Relaxed structures: Y3Hf on amorphous ZrO2

The learned potential PET-MAD made the oxide and the electrode by melting and quenching. DFT then relaxed the atoms toward forces of 0.1 eV/Å.

A periodic stack of oxide and electrode (Hf10O84Y30Zr42), relaxed in r2SCAN:
166
Lattice="10.5 0 0 0 10.5 0 0 0 25.2701" pbc="T T T"
Zr 1.058 6.382 0.394
O 8.164 8.22 0.668
Zr 9.582 9.738 0.656
Zr 9.961 2.78 0.843
Zr 6.911 1.363 0.879
O 5.359 2.88 0.97
O 3.45 0.868 1.069
O 0.56 4.517 1.116
O 0.388 0.886 1.174
O 5.17 8.735 1.231
O 8.038 3.169 1.349
Zr 6.473 4.717 1.428
O 4.872 6.03 1.406
O 0.234 8.073 1.435
O 2.793 3.214 1.8
O 7.969 10.347 1.834
O 2.627 9.066 2.23
O 2.137 6.287 2.282
O 7.549 6.269 2.291
Zr 7.014 8.546 2.321
Zr 1.921 0.401 2.427
Zr 3.972 7.486 2.478
O 5.989 1.147 2.836
Zr 4.413 2.599 2.998
Zr 1.487 4.401 3.003
O 0.129 2.856 3.061
O 5.711 4.12 3.312
Zr 1.014 7.861 3.409
O 0.551 9.853 3.619
O 5.577 7.796 3.675
O 0.065 5.999 3.811
O 3.07 1.094 3.95
Zr 8.522 6.179 3.992
O 8.453 8.241 4.026
O 8.788 0.916 4.197
O 2.997 3.883 4.242
O 8.347 4.165 4.318
O 2.876 7.581 4.323
Zr 6.817 0.786 4.713
Zr 9.631 2.636 4.848
O 5.16 2.219 5.133
Zr 6.49 3.93 5.317
Zr 9.861 9.914 5.399
O 7.139 6.226 5.517
Zr 6.552 8.396 5.482
O 0.593 8.12 5.64
Zr 3.694 0.81 5.873
O 0.229 1.191 5.89
O 0.637 3.92 5.858
O 5.335 10.137 5.881
O 4.78 4.788 6.129
O 7.721 2.425 6.171
O 7.953 9.88 6.215
Zr 2.889 4.178 6.266
Zr 2.691 7.82 6.279
O 4.703 7.691 6.589
O 2.218 5.987 6.985
O 2.727 9.788 6.973
O 2.895 2.26 7.068
Y 10.437 5.71 7.052
Y 5.868 6.021 7.613
Y 0.613 2.304 7.791
Y 7.667 3.043 8.322
Y 4.836 9.271 8.312
Y 8.198 9.953 8.461
Y 1.135 9.587 8.799
Y 3.794 2.202 9.282
Y 2.653 5.599 9.396
Hf 10.261 4.442 10.045
Y 8.116 6.992 10.097
Hf 6.103 0.358 11.089
Hf 1.111 1.737 11.097
Y 5.97 4.218 11.146
Hf 8.698 2.238 11.245
Hf 3.245 10.113 11.178
Y 5.031 7.538 11.312
Y 0.88 7.474 11.399
Y 9.091 9.758 12.029
Hf 3.948 2.053 12.539
Y 1.917 4.496 12.666
Y 8.819 5.231 12.91
Hf 7.014 1.889 13.587
Y 1.374 10.432 13.953
Y 3.064 7.234 14.084
Y 7.14 7.785 14.069
Y 4.833 10.15 14.171
Y 10.008 2.721 14.419
Y 5.402 4.499 14.441
Hf 10.351 7.61 14.678
Hf 8.874 10.366 15.237
Y 3.456 2.251 16.453
Y 8.41 5.609 16.497
Hf 4.994 6.5 16.676
Y 1.573 5.292 16.763
Y 7.197 2.334 16.97
Y 2.471 8.945 16.951
Y 6.325 9.345 17.146
Y 10.423 1.768 17.614
O 7.298 4.356 18.129
Y 9.62 8.519 18.075
O 6.209 0.674 18.474
O 4.968 5.815 18.599
O 3.808 2.457 18.661
O 2.211 5.595 18.87
O 8.587 2.142 19.001
O 0.111 4.292 18.962
O 7.506 8.838 19.048
O 8.964 6.417 19.105
O 1.21 8.103 19.055
Zr 6.856 6.842 19.235
Zr 5.323 3.887 19.342
O 3.385 9.438 19.294
O 1.113 1.68 19.401
Zr 3.525 7.239 19.389
Zr 7.856 0.382 19.729
Zr 4.486 0.729 19.696
Zr 2.039 3.508 19.659
Zr 8.72 4.198 19.751
Zr 1.5 10.208 19.817
O 9.818 9.936 19.939
Zr 0.564 6.236 20.078
O 5.322 7.587 20.406
O 3.768 4.285 20.565
O 6.775 4.908 20.576
O 5.77 2.216 20.66
O 2.944 1.059 21.076
O 2.585 6.835 21.287
O 1.204 4.512 21.415
O 5.477 10.247 21.392
O 9.012 3.486 21.65
O 1.404 9.439 21.727
O 8.085 0.545 21.759
O 10.421 7.269 21.919
Zr 9.695 9.37 21.966
O 7.856 8.394 22.115
Zr 5.795 8.363 22.164
Zr 3.093 5.024 22.503
O 10.478 0.778 22.605
O 5.044 5.977 22.575
Zr 5.56 1.45 22.676
Zr 6.494 4.562 22.723
Zr 10.092 5.127 22.802
O 8.114 5.748 22.8
Zr 1.989 0.776 22.917
Zr 8.971 2.015 23.041
O 4.612 3.29 23.016
Zr 2.071 7.865 23.068
O 4.088 8.569 23.295
O 7.027 2.618 23.421
O 1.424 5.886 23.617
O 3.889 0.979 23.763
O 1.829 2.49 24.007
Zr 8.267 7.435 24.044
O 9.663 9.056 24.021
O 6.296 7.754 24.098
O 9.82 3.491 24.194
O 2.023 9.779 24.283
Zr 4.604 6.585 24.587
O 5.983 0.325 24.701
O 3.46 4.804 24.661
O 6.401 5.132 24.736
O 9.754 6.256 24.718
O 8.776 1.155 25.039
Zr 3.491 2.835 25.033
Zr 3.986 9.811 25.126
O 2.828 7.516 25.254

A periodic stack of oxide and electrode (Hf10O84Y30Zr42), relaxed in r2SCAN:
166
Lattice="10.5 0 0 0 10.5 0 0 0 25.252" pbc="T T T"
Zr 7.173 1.002 0.282
Zr 2.028 3.229 0.44
Zr 7.027 6.065 0.715
Zr 9.238 3.435 0.847
O 2.673 1.333 0.878
Zr 9.21 8.855 0.858
O 5.31 1.426 1.165
O 0.575 4.67 1.294
O 3.032 6.872 1.267
O 0.219 2.227 1.392
O 10.402 7.173 1.639
Zr 2.175 8.743 1.623
O 8.245 0.01 1.752
O 0.379 9.745 1.813
O 8.516 5.122 1.941
O 7.709 7.837 1.898
O 7.728 2.585 1.973
O 3.332 3.728 2.016
O 5.762 5.284 2.182
O 3.415 10.07 2.523
Zr 3.926 1.696 2.669
Zr 3.769 5.598 2.811
Zr 0.305 0.929 2.951
Zr 10.386 5.792 3.112
Zr 7.21 4.256 3.467
O 5.873 9.991 3.453
Zr 7.321 1.129 3.639
O 1.959 1.833 3.595
O 5.681 2.615 3.581
O 4.824 7.285 3.655
O 2.308 8.161 3.689
Zr 6.995 8.319 3.749
O 1.735 5.529 3.908
O 9.304 1.606 4.051
Zr 4.11 9.208 4.346
O 9.209 4.563 4.386
O 7.3 6.395 4.471
O 10.123 7.25 4.522
O 8.247 9.7 4.481
O 4.062 0.957 4.746
O 4.098 4.571 4.667
O 0.6 10.377 4.826
Zr 1.493 7.597 5.491
Zr 2.143 1.072 5.602
O 6.673 4.275 5.619
Zr 5.366 6.162 5.591
Zr 5.181 2.797 5.667
Zr 8.954 2.872 5.704
O 5.697 8.357 5.678
O 6.941 1.535 5.773
O 0.689 2.92 5.832
Zr 2.148 4.437 5.796
Zr 8.835 6.119 6.009
O 2.867 9.461 5.986
Zr 9.521 9.851 6.059
O 3.121 6.532 6.261
O 3.192 2.712 6.388
O 0.5 5.826 6.529
O 8.62 8.067 6.699
O 9.184 1.188 7.016
O 0.575 8.742 6.984
O 8.974 4.319 7.256
Y 6.58 8.223 7.691
Y 7.082 1.161 8.028
Y 6.797 4.847 8.193
Y 2.56 9.385 8.229
Hf 3.491 6.02 8.327
Hf 0.322 4.89 8.453
Y 3.215 2.748 8.615
Y 9.892 8.024 8.749
Y 10.498 1.415 8.813
Hf 5.119 7.427 10.488
Y 5.878 3.101 10.873
Y 1.747 7.329 10.91
Y 7.722 9.809 10.963
Y 4.271 0.257 11.142
Y 8.773 5.835 11.093
Hf 1.256 3.025 11.242
Hf 3.362 5.04 11.35
Hf 8.877 2.435 11.541
Y 0.763 10.431 11.679
Y 5.902 5.464 13.035
Hf 0.905 4.904 13.44
Hf 3.421 3.164 13.484
Y 9.759 7.963 13.669
Y 5.877 8.763 13.657
Y 6.628 1.787 14.067
Hf 8.603 4.371 14.089
Y 10.438 1.758 14.417
Y 2.937 6.918 14.356
Y 3.276 0.375 14.688
Hf 7.39 6.638 15.507
Y 10.409 6.101 16.444
Y 5.022 4.735 16.591
Y 8.141 9.53 16.619
Y 1.976 3.411 16.683
Y 1.359 9.139 16.871
Y 4.878 8.426 16.951
Y 8.335 3.533 17.233
O 6.269 9.914 17.913
Y 5.353 1.397 18.005
O 0.445 4.469 17.991
O 0.656 7.426 18.218
O 6.186 3.454 18.327
O 3.417 4.599 18.25
O 8.364 8.586 18.652
Zr 2.549 6.487 18.834
Y 7.318 6.477 18.904
Y 0.065 1.186 19.108
O 9.132 2.811 19.304
Zr 10.131 4.698 19.845
Zr 10.117 8.423 19.779
Zr 7.05 9.746 19.819
Zr 2.881 9.779 19.807
O 6.663 1.345 19.895
O 3.666 7.785 19.865
Zr 4.291 4.019 20.059
O 6.252 7.966 20.134
O 4.758 10.356 20.246
Zr 7.344 3.321 20.319
O 5.943 5.27 20.311
O 9.181 6.577 20.296
O 9.21 10.359 20.35
O 1.78 1.034 20.385
O 1.296 5.866 20.383
O 1.34 8.842 20.766
Zr 4.932 6.961 21.376
O 0.488 3.584 21.465
O 5.603 3.078 21.607
O 3.041 3.51 21.602
O 8.532 4.56 21.627
Zr 5.505 1.009 21.817
O 8.158 2.01 21.96
O 9.519 8.469 22.105
O 6.963 10.012 22.061
Zr 2.147 5.265 22.212
Zr 1.703 1.808 22.262
Zr 9.136 0.211 22.445
Zr 8.785 6.449 22.408
O 6.896 6.924 22.455
O 2.662 7.311 22.585
O 3.623 0.79 22.774
Zr 0.987 8.508 22.8
Zr 9.528 3.187 22.919
O 0.303 6.339 22.918
O 4.854 8.361 22.933
O 0.751 0.001 22.95
O 4.407 5.542 23.014
Zr 5.257 3.741 23.604
O 5.896 1.668 23.816
Zr 6.722 8.58 23.753
O 0.968 2.908 23.929
O 9.39 4.772 24.442
Zr 3.734 7.196 24.422
O 8.421 9.939 24.394
O 3.7 2.981 24.493
O 2.197 5.445 24.474
O 8.643 2.155 24.626
O 8.4 7.288 24.654
Zr 4.121 0.621 24.821
O 6.657 4.476 24.782
O 0.673 8.211 24.839
O 5.863 9.938 24.987
Zr 0.363 6.136 25.059
O 5.641 7.213 25.104
O 3.199 9.154 25.07

A periodic stack of oxide and electrode (Hf10O84Y30Zr42), relaxed in r2SCAN:
166
Lattice="10.5 0 0 0 10.5 0 0 0 25.5946" pbc="T T T"
O 9.547 3.13 0.131
O 2.007 8.013 0.358
Zr 8.017 8.97 0.408
O 5.382 2.088 0.498
O 6.398 10.271 0.544
Zr 7.438 1.739 0.555
O 1.039 0.543 0.89
O 3.203 5.747 0.875
O 8.364 5.327 1.041
O 10.017 8.649 1.059
O 8.782 0.342 1.164
Zr 6.464 6.29 1.207
O 3.651 10.091 1.373
O 1.302 3.15 1.526
O 0.547 5.751 1.56
O 5.205 7.907 1.714
Zr 2.697 1.538 1.908
Zr 3.242 7.88 1.958
O 7.504 3.034 2.053
O 3.837 3.51 2.134
Zr 9.598 3.89 2.178
O 7.828 7.701 2.162
Zr 2.202 4.797 2.57
Zr 9.794 7.146 2.616
Zr 10.317 10.495 2.57
O 6.111 5.361 2.946
Zr 5.371 9.945 3.008
O 9.864 2.062 3.078
Zr 5.7 2.937 3.125
O 4.277 1.272 3.209
O 8.862 5.373 3.445
O 0.501 8.609 3.397
O 1.576 0.77 3.49
O 6.728 1.001 3.538
O 2.797 6.528 3.472
O 3.585 9.025 3.772
O 0.603 4.316 3.865
O 6.697 8.899 4.184
Zr 6.949 6.786 4.254
O 9.431 10.366 4.435
O 9.048 7.445 4.707
Zr 0.438 2.384 4.846
Zr 3.22 0.419 4.923
O 2.564 2.668 4.867
O 5.499 3.4 5.001
O 5.158 7.018 5.17
Zr 7.527 10.451 5.187
Zr 3.079 7.534 5.328
Zr 9.786 5.439 5.425
O 9.183 3.277 5.681
O 1.049 6.823 5.658
Zr 10.39 8.728 5.651
O 1.99 9.412 5.814
O 7.432 5.62 5.878
Zr 3.537 3.46 6.446
Zr 7.203 3.603 6.427
O 3.315 5.575 6.352
O 0.589 1.229 6.541
O 7.199 1.466 6.565
O 8.771 9.624 6.74
O 3.603 1.233 6.801
Y 5.43 6.223 7.177
Hf 1.479 5.696 7.481
O 5.31 3.51 7.555
Y 9.247 1.444 7.727
O 2.137 3.771 7.868
Y 1.968 10.465 7.884
Y 5.497 1.028 7.955
Y 8.383 8.723 8.739
Y 8.905 5.427 8.869
Y 5.847 3.984 9.692
Y 4.706 8.615 9.819
Y 1.426 3.077 9.865
Y 1.033 7.702 10.116
Hf 10.07 0.437 10.617
Hf 7.204 0.3 10.77
Hf 8.653 2.864 10.832
Hf 4.678 1.669 11.219
Y 2.228 10.458 11.657
Y 6.683 6.537 11.886
Y 10.165 5.271 12.081
Y 3.372 4.551 12.281
Y 9.059 8.728 12.603
Hf 5.472 9.717 12.656
Hf 0.425 2.341 12.99
Hf 6.277 3.563 13.042
Y 3.092 7.77 13.485
Y 7.946 1.082 14.088
Y 3.888 1.377 14.293
Hf 5.11 5.813 14.698
Hf 0.296 6.967 14.806
Y 0.869 10.251 14.858
Y 8.241 5.133 14.99
Y 2.017 4.24 15.352
Y 6.024 8.953 15.392
Y 5.76 3.35 16.784
Y 9.198 8.715 17.003
Y 2.544 7.75 17.06
Y 9.834 2.06 17.43
Y 10.286 5.513 17.642
Y 6.164 6.631 17.805
Y 2.778 1.069 17.885
O 3.88 3.048 18.324
Y 6.679 0.113 18.533
O 6.791 2.367 18.658
O 1.694 6.126 18.684
O 4.149 7.079 18.799
O 2.311 9.468 18.814
Zr 3.476 5.028 18.865
O 0.832 1.508 19.032
O 4.513 0.497 19.11
O 10.254 7.949 19.148
O 9.633 3.583 19.214
Zr 7.641 4.145 19.473
Zr 0.358 9.945 19.588
Zr 4.031 8.873 19.819
Zr 4.998 2.445 20.015
O 6.95 6.2 20.083
O 6.248 9.075 20.096
Zr 8.233 7.998 20.176
Zr 0.852 6.641 20.511
Zr 0.405 2.699 20.734
O 4.098 4.962 20.866
O 6.096 1.065 21.14
O 1.22 4.642 21.06
O 2.175 7.97 21.073
O 9.341 9.573 21.107
O 3.209 2.432 21.159
O 6.425 3.728 21.203
O 0.903 0.608 21.368
O 9.555 6.744 21.42
O 3.796 9.909 21.632
O 9.218 2.215 21.712
O 4.782 7.584 21.734
Zr 5.953 5.871 21.76
O 7.367 8.048 22.22
Zr 5.954 9.615 22.189
Zr 2.603 0.945 22.513
Zr 2.836 4.223 22.469
Zr 9.284 0.419 22.593
Zr 6.228 2.327 22.772
O 1.401 2.694 22.913
Zr 3.131 8.211 22.939
O 7.548 5.522 23.022
O 7.335 0.393 23.209
Zr 8.985 7.263 23.326
O 4.649 1.152 23.383
O 4.654 3.793 23.438
O 2.866 6.215 23.398
O 0.814 7.828 23.694
O 4.948 9.003 23.963
O 0.166 0.778 24.065
O 2.57 9.981 24.112
O 9.181 9.198 24.209
O 9.989 5.66 24.332
O 7.465 2.77 24.35
O 2.115 4.221 24.686
Zr 8.19 4.663 24.78
Zr 1.44 6.194 25.027
Zr 0.68 9.459 25.044
Zr 0.915 2.463 25.069
O 7.604 7.219 25.054
Zr 4.516 0.137 25.168
O 2.985 1.907 25.409
Zr 4.157 3.851 25.509
O 5.953 4.862 25.502

A periodic stack of oxide and electrode (Hf10O84Y30Zr42), relaxed in r2SCAN:
166
Lattice="10.5 0 0 0 10.5 0 0 0 25.0028" pbc="T T T"
Zr 0.028 7.41 0.008
Zr 7.525 5.248 0.141
O 5.699 3.914 0.161
Zr 6.877 8.678 0.206
Zr 6.436 1.843 0.284
O 8.33 3.127 0.265
Zr 3.607 10.012 0.427
O 7.682 0.043 0.45
Zr 4.163 5.374 0.542
O 2.311 6.165 0.758
O 10.116 1.382 1.059
O 7.996 7.271 1.251
O 2.32 0.988 1.379
O 0.202 3.865 1.448
O 10.134 9.135 1.483
O 3.195 3.904 1.636
O 4.859 1.242 1.657
O 5.331 9.107 1.662
O 0.021 6.604 1.909
O 7.634 4.66 2.151
O 2.693 9.1 2.212
O 7.198 1.85 2.337
Zr 8.96 2.86 2.293
Zr 1.489 5.178 2.279
O 4.864 6.321 2.26
Zr 0.785 0.077 2.483
Zr 3.406 2.171 2.801
Zr 9.131 7.771 2.947
Zr 6.227 0.151 3.039
Zr 3.919 7.964 3.289
O 7.992 9.53 3.287
O 9.851 1.322 3.536
Zr 6.261 5.272 3.45
O 4.841 3.749 3.837
O 2.433 6.465 3.778
O 1.905 1.097 4.006
O 2.087 3.784 3.978
O 9.667 3.889 3.981
O 7.519 6.785 4.07
O 4.689 1.13 4.239
O 0.117 9.205 4.15
O 5.453 8.979 4.322
O 10.026 6.563 4.485
O 7.117 0.946 4.889
Zr 0.557 2.632 4.856
O 7.154 4.208 4.997
O 4.966 6.346 4.981
Zr 8.854 10.438 5.018
Zr 3.442 4.907 5.142
O 2.943 8.803 5.206
Zr 1.109 7.511 5.316
Zr 5.907 2.636 5.422
Zr 9.012 5.134 5.578
Zr 6.57 7.624 5.741
Zr 4.598 10.166 5.941
O 10.293 1.042 6.008
Hf 1.625 10.419 5.997
O 8.175 8.849 6.078
O 4.293 3.634 6.429
O 10.485 3.87 6.48
O 2.338 6.038 6.482
O 7.649 6.312 6.892
O 5.3 1.293 6.964
O 5.292 8.448 7.192
Y 3.242 2.027 7.738
Y 3.275 7.687 7.672
Y 9.305 7.962 7.842
Y 9.938 2.129 8.006
Y 0.937 5.22 8.111
Y 6.479 1.619 8.766
Y 7.523 5.047 8.756
Y 1.492 9.88 9.296
Y 5.937 8.764 9.396
Y 4.066 4.054 10.505
Y 9.019 0.214 10.908
Hf 4.097 0.74 10.852
Hf 1.393 2.003 10.911
Hf 9.95 4.129 10.888
Y 2.903 7.576 11.355
Y 9.593 7.367 11.457
Y 7.095 2.708 11.797
Y 6.537 6.073 11.762
Y 5.829 9.242 12.576
Y 1.847 4.447 13.062
Y 1.039 10.286 13.186
Hf 9.999 2.417 13.352
Hf 9.3 5.163 13.648
Y 4.058 1.813 13.84
Y 4.296 6.349 14.335
Y 7.658 0.54 14.406
Hf 7.853 7.538 14.38
Hf 3.339 9.091 14.489
Hf 0.718 7.232 14.639
Y 6.716 4.062 14.783
Y 2.129 0.759 16.451
Y 5.777 9.051 16.589
Y 9.893 9.476 16.565
Y 1.843 4.612 16.668
Y 9.128 2.559 16.927
Y 8.856 6.155 17.203
Hf 2.552 7.905 17.169
Y 5.411 1.851 17.394
Y 5.245 5.747 17.355
O 1.225 9.61 17.916
O 0.527 2.473 18.166
O 3.189 1.103 18.437
O 7.402 2.079 18.463
O 5.767 10.363 18.491
O 4.896 3.843 18.726
O 4.738 7.808 18.685
O 7.077 5.952 18.786
Zr 7.915 0.083 19.003
O 2.132 4.448 18.957
O 2.081 7.348 19.108
Zr 7.084 3.937 19.226
O 9.957 6.257 19.177
Zr 0.625 0.712 19.334
Zr 0.049 4.286 19.465
Zr 0.222 8.112 19.53
Zr 3.92 9.825 19.529
Zr 3.277 2.796 19.657
Zr 3.506 5.917 19.816
Zr 6.444 7.473 19.945
O 8.018 8.765 20.018
O 9.341 1.115 20.244
O 1.967 9.785 20.508
O 8.685 3.986 20.563
O 1.502 2.233 20.731
O 4.112 1.144 20.838
O 6.349 3.104 21.017
O 5.331 6.152 21.092
O 7.023 0.305 21.204
O 4.956 9.024 21.18
O 3.517 4.075 21.314
O 0.396 5.169 21.428
O 10.393 8.642 21.567
Zr 8.181 2.049 21.734
O 7.918 6.961 21.684
O 3.042 7.275 21.737
Zr 8.366 9.065 22.045
Zr 8.967 5.331 22.203
Zr 5.298 0.393 22.392
Zr 2.125 5.434 22.424
Zr 1.863 8.816 22.512
Zr 2.311 1.932 22.617
Zr 5.379 3.841 22.633
O 9.393 3.248 22.848
Zr 4.928 7.392 22.843
O 8.908 0.378 22.903
O 2.989 0.021 23.122
O 7.154 4.789 23.134
O 6.669 1.978 23.239
O 6.485 8.856 23.16
O 4.204 2.314 23.257
O 1.127 6.953 23.398
O 4.088 5.449 23.467
O 1.686 3.719 23.611
O 0.693 1.336 23.726
O 8.92 8.489 24.108
O 3.716 8.345 24.163
O 9.397 5.65 24.288
O 0.981 9.248 24.384
O 5.286 0.173 24.483
Zr 10.463 3.053 24.531
Zr 9.776 10.43 24.649
O 5.966 6.711 24.698

A periodic stack of oxide and electrode (Hf10O84Y30Zr42), relaxed in r2SCAN:
166
Lattice="10.5 0 0 0 10.5 0 0 0 24.9063" pbc="T T T"
Zr 2.508 2.956 0.114
Zr 2.302 7.921 0.309
Zr 10.074 0.178 0.436
Zr 7.757 3.408 0.416
Zr 10.108 5.789 0.428
O 3.775 1.314 0.719
O 1.117 9.516 0.849
O 6.772 10.195 0.819
O 1.191 4.351 1.059
O 1.129 1.666 1.169
O 8.96 1.81 1.159
O 3.767 6.571 1.209
O 6.422 7.444 1.429
O 6.341 2.131 1.472
O 6.288 4.717 1.473
O 3.623 9.197 1.453
O 3.71 3.977 1.553
O 9.072 7.064 1.724
O 1.145 6.888 1.794
O 8.921 4.436 1.951
O 9.171 9.832 2.162
Zr 2.633 0.354 2.317
Zr 10.439 2.891 2.474
Zr 7.571 0.682 2.579
Zr 2.531 5.415 2.55
Zr 7.495 6.028 2.686
Zr 4.972 8.3 2.684
Zr 5.336 3.248 2.983
Zr 10.204 8.12 3.107
O 6.155 9.876 3.318
O 3.905 1.737 3.368
O 1.184 9.576 3.466
O 1.353 1.676 3.609
O 9.25 1.66 3.646
O 1.06 4.273 3.627
O 3.649 7.011 3.73
O 3.688 9.672 4.048
O 6.449 1.855 4.072
O 3.811 4.415 4.08
O 6.545 4.662 4.132
O 6.283 7.221 4.064
O 8.869 6.542 4.232
O 0.968 7.098 4.519
Zr 0.025 0.432 4.772
O 9.305 9.099 4.773
Zr 5.114 0.457 4.924
Zr 2.371 2.986 4.925
Zr 4.972 5.896 5.146
Zr 2.482 8.368 5.153
Zr 10.439 5.623 5.595
Zr 7.851 7.805 5.64
O 9.345 3.894 5.662
O 3.792 1.88 5.956
O 6.533 9.502 5.998
O 1.249 9.762 6.04
O 1.091 1.851 6.071
O 1.714 4.547 6.145
Zr 7.5 4.378 6.357
O 3.632 6.917 6.377
O 9.328 0.631 6.485
O 5.306 4.348 6.494
O 6.395 6.619 6.656
Zr 7.399 0.407 7.268
Y 2.519 0.577 7.387
O 7.595 2.594 7.441
Y 10.089 2.611 7.405
Y 4.964 8.555 7.446
Y 10.222 9.224 7.549
Y 5.056 2.559 7.692
Y 2.297 5.699 7.913
Y 5.819 5.695 8.825
Y 9.355 6.338 8.812
Hf 2.39 8.811 9.556
Y 7.724 2.718 9.758
Hf 4.897 0.393 9.956
Hf 0.371 0.522 10.242
Hf 2.787 2.53 10.165
Y 7.889 9.483 10.275
Hf 5.035 8.186 10.712
Y 0.19 3.967 11.035
Y 2.964 5.981 11.352
Hf 5.207 3.623 11.511
Hf 0.226 8.112 11.563
Y 7.287 6.253 11.881
Y 2.728 10.125 12.268
Hf 7.92 3.366 12.873
Y 10.169 1.187 13.241
Y 5.82 1.108 13.429
Y 2.654 2.949 13.472
Y 8.328 8.95 13.829
Y 10.017 5.771 13.999
Y 4.952 8.312 14.142
Hf 0.693 8.7 14.447
Hf 2.603 6.178 14.498
Y 5.549 4.627 14.553
Y 2.802 0.108 15.914
Y 1.117 3.974 16.445
Y 9.817 0.441 16.633
Y 8.095 3.626 16.708
Y 4.593 6.706 17.131
Y 1.081 7.298 17.189
Y 8.204 7.396 17.161
Y 6.274 10.473 17.237
O 8.007 1.48 17.297
Y 4.317 2.982 17.69
O 3.352 0.912 17.843
O 2.108 3.45 18.386
O 6.381 7.102 18.459
O 8.07 9.443 18.462
O 2.88 7.183 18.609
O 4.548 4.951 18.755
O 9.967 7.441 18.762
O 10.141 0.832 18.942
Zr 1.732 1.479 19.033
O 8.556 3.693 18.968
O 5.248 9.645 19.086
Zr 6.535 5.141 19.297
Zr 2.511 5.243 19.308
Zr 8.082 1.597 19.374
Zr 9.605 5.412 19.522
Zr 10.105 9.343 19.577
Zr 3.451 8.784 19.766
O 1.786 10.035 19.959
O 3.659 2.244 20.06
Zr 6.969 8.55 20.106
O 6.468 2.679 20.196
Zr 5.215 0.927 20.362
O 8.043 6.569 20.36
O 0.817 5.492 20.648
O 5.148 7.833 20.888
O 6.999 0.055 20.95
O 1.284 2.084 21.149
O 3.233 4.861 21.271
O 2.607 7.65 21.33
O 6.267 4.923 21.383
O 8.711 1.867 21.535
O 3.814 10.115 21.451
O 0.031 9.52 21.661
O 8.916 4.463 21.837
Zr 3.244 2.964 21.972
Zr 6.949 3.078 22.133
Zr 1.797 0.009 22.215
Zr 8.723 10.246 22.214
O 5.133 1.988 22.345
O 7.615 8.328 22.272
Zr 1.881 6.023 22.355
Zr 7.596 6.141 22.411
Zr 10.262 2.977 22.546
Zr 4.35 8.256 22.667
O 1.525 3.979 23.126
O 10.373 1.021 23.39
O 2.556 1.572 23.358
O 5.899 6.941 23.628
O 2.589 9.153 23.55
O 3.435 6.644 23.664
O 5.562 9.564 23.712
O 6.766 4.453 23.809
O 7.223 1.879 23.889
O 4.018 3.889 23.876
O 0.853 6.739 24.032
O 8.512 6.563 24.205
O 8.87 9.5 24.198
O 9.543 3.871 24.337
Zr 5.551 0.893 24.634
Zr 7.203 8.4 24.609
Zr 4.949 5.415 24.766
